Relaxed structures from a DFT study of a free-standing (110) film of 8 cation layers cut from polar orthorhombic (Pca21) ZrO2; polar axis c, with 1 HCl taken up on each face per 37 Å² cell

They can include metastable forms, forms that only their symmetry keeps from distorting, and reference structures, such as a clean host or a free molecule. Many lattices were held, and may come from another functional. Learned potentials proposed many of the starting structures, and made any amorphous part.

A film (2 Cl, 2 H, 32 O and 16 Zr atoms), relaxed in r2SCAN+rVV10:
52
Lattice="5.0847 0 0 0 7.3097 0 0 0 31.2" pbc="T T F"
Cl 1.703 2.927 7
H 3.102 1.335 8.226
O 3.048 0.729 8.98
O 0.016 5.355 9.054
Zr 1.243 3.682 9.274
O 2.454 5.385 9.311
Zr 1.219 7.016 9.521
O 0.453 1.697 9.687
O 3.003 3.199 10.3
Zr 3.796 5.214 10.806
Zr 3.835 1.487 10.938
O 0.411 3.985 11.214
O 5.06 6.892 11.187
O 2.509 7.125 11.211
O 5.075 1.734 12.65
O 3.027 4.69 12.659
O 2.536 1.913 12.806
Zr 1.257 0.045 12.946
Zr 1.247 3.573 13.038
O 0.525 5.539 13.535
O 3.084 7.051 14.011
Zr 3.79 1.715 14.506
Zr 3.785 5.239 14.621
O 5.065 3.388 14.752
O 0.542 0.629 14.866
O 2.522 3.541 14.901
O 3.084 1.158 16.336
O 5.064 5.556 16.301
O 2.522 5.709 16.449
Zr 1.242 3.858 16.58
Zr 1.248 0.072 16.696
O 0.541 2.047 17.189
O 3.069 3.558 17.665
Zr 3.789 5.524 18.163
Zr 3.8 1.742 18.256
O 5.079 7.184 18.395
O 0.486 4.408 18.542
O 2.533 0.053 18.552
O 5.052 1.973 19.99
O 2.519 2.205 20.014
O 2.956 5.109 19.987
Zr 1.294 0.3 20.263
Zr 1.255 3.884 20.394
O 0.46 5.898 20.897
O 2.998 0.09 21.511
Zr 3.762 2.081 21.682
O 4.998 3.712 21.889
Zr 3.787 5.415 21.928
O 2.56 3.743 22.149
O 0.507 1.058 22.222
H 0.56 0.452 22.976
Cl 4.25 6.172 24.2
